Relaxed structures: β-Al0.5In0.25Ga1.25O3/β-Al0.5In0.5GaO3 on β-Al0.5In0.5GaO3(−201)

Each layer is strained to the substrate's lattice, and an alloy is one ordered cell. In a superlattice, the layers' middles were held while the interfaces relaxed.

Bulk beta-Al0.5In0.25Ga1.25O3, strained in its (-201) plane (Al0.5In0.25Ga1.25O3), relaxed in r2SCAN:
{"group": "Pm", "cell": {"a": 5.817, "b": 3.1, "c": 12.281, "beta": 101.63}, "sites": [["Al", "1b", 0.2947, 0.5, 0.1493], ["Al", "1b", 0.6857, 0.5, 0.843], ["Ga", "1a", 0.1972, 0, 0.9103], ["Ga", "1a", 0.3308, 0, 0.6661], ["Ga", "1a", 0.7856, 0, 0.0803], ["Ga", "1b", 0.2083, 0.5, 0.4175], ["Ga", "1b", 0.8148, 0.5, 0.6018], ["In", "1a", 0.6743, 0, 0.3392], ["O", "1a", 0.0998, 0, 0.1499], ["O", "1a", 0.2752, 0, 0.5013], ["O", "1a", 0.4431, 0, 0.8308], ["O", "1a", 0.5391, 0, 0.1585], ["O", "1a", 0.7631, 0, 0.5187], ["O", "1a", 0.8835, 0, 0.8394], ["O", "1b", 0.1271, 0.5, 0.6687], ["O", "1b", 0.2464, 0.5, 0.9943], ["O", "1b", 0.4035, 0.5, 0.3137], ["O", "1b", 0.579, 0.5, 0.6846], ["O", "1b", 0.7369, 0.5, 0.9962], ["O", "1b", 0.9118, 0.5, 0.3364]]}

A superlattice of the two layers (12 Al, 27 Ga, 9 In and 72 O atoms), relaxed in r2SCAN:
120
Lattice="15.1189 0 0 0 3.1 0 6.0059 0 28.0906" pbc="T T T"
In 10.063 0 0.01
O 13.491 0 0.895
O 3.16 0 1.028
O 11.232 1.55 0.996
O 5.814 1.55 1.098
O 0.846 1.55 1.202
O 8.357 0 1.314
Ga 15.125 0 1.745
Ga 7.473 1.55 1.787
Ga 3.421 0 2.888
Ga 11.284 1.55 2.851
O 10.383 0 3.312
O 2.572 1.55 3.451
O 15.321 0 3.62
O 7.45 1.55 3.634
O 5.091 0 3.702
O 12.908 1.55 3.672
In 8.637 0 4.609
Ga 13.606 0 4.64
Al 1.149 1.55 4.627
Al 5.762 1.55 4.632
O 1.817 0 5.576
O 14.613 1.55 5.599
O 6.703 0 5.656
O 9.452 1.55 5.734
O 4.346 1.55 5.821
O 12.063 0 5.89
Ga 3.494 0 6.371
Ga 11.151 1.55 6.356
Ga 6.94 0 7.521
Ga 14.776 1.55 7.456
O 13.923 0 7.987
O 6.089 1.55 8.074
O 3.72 0 8.245
O 11.001 1.55 8.219
O 8.609 0 8.331
O 16.416 1.55 8.283
Ga 1.994 0 9.249
Al 9.29 1.55 9.238
In 12.163 0 9.253
Al 4.68 1.55 9.268
O 5.35 0 10.21
O 3.02 1.55 10.234
O 10.233 0 10.294
O 12.987 1.55 10.368
O 15.589 0 10.522
O 7.871 1.55 10.455
Ga 7.028 0 11.024
Ga 14.683 1.55 11.007
Ga 3.172 1.55 12.096
Ga 10.474 0 12.172
O 17.439 0 12.628
O 9.619 1.55 12.714
O 7.244 0 12.901
O 4.811 1.55 12.924
O 14.541 1.55 12.87
O 12.148 0 12.984
Ga 5.508 0 13.89
In 15.697 0 13.901
Al 8.219 1.55 13.929
Al 12.829 1.55 13.899
O 8.903 0 14.85
O 6.522 1.55 14.876
O 13.775 0 14.951
O 16.498 1.55 15.043
O 11.417 1.55 15.107
O 3.976 0 15.181
Ga 10.583 0 15.682
Ga 18.192 1.55 15.688
Ga 6.589 1.55 16.733
Ga 14.045 0 16.823
O 5.762 0 17.311
O 8.259 1.55 17.443
O 13.221 1.55 17.385
O 10.903 0 17.547
O 18.037 1.55 17.558
O 15.684 0 17.7
In 4.043 0 18.603
In 9.002 0 18.618
Al 11.845 1.55 18.603
Al 16.337 1.55 18.617
O 12.49 0 19.542
O 10.171 1.55 19.638
O 17.27 0 19.688
O 4.783 1.55 19.776
O 14.953 1.55 19.85
O 7.313 0 19.972
Ga 14.13 0 20.421
Ga 6.439 1.55 20.484
Ga 10.138 1.55 21.49
Ga 17.566 0 21.554
O 9.264 0 22.003
O 16.743 1.55 22.124
O 11.794 1.55 22.199
O 14.426 0 22.287
O 6.406 1.55 22.337
O 19.205 0 22.433
In 7.559 0 23.322
Al 15.356 1.55 23.326
In 12.534 0 23.372
Al 19.85 1.55 23.372
O 15.998 0 24.271
O 5.663 0 24.412
O 13.689 1.55 24.367
O 8.287 1.55 24.504
O 18.469 1.55 24.579
O 10.826 0 24.699
Ga 17.639 0 25.131
Ga 9.947 1.55 25.194
Ga 13.668 1.55 26.217
Ga 5.958 0 26.265
O 12.789 0 26.721
O 20.26 1.55 26.844
O 15.322 1.55 26.929
O 17.945 0 26.994
O 9.908 1.55 27.046
O 7.592 0 27.144
In 11.066 0 28.033
Al 18.864 1.55 28.027
Al 8.236 1.55 28.074
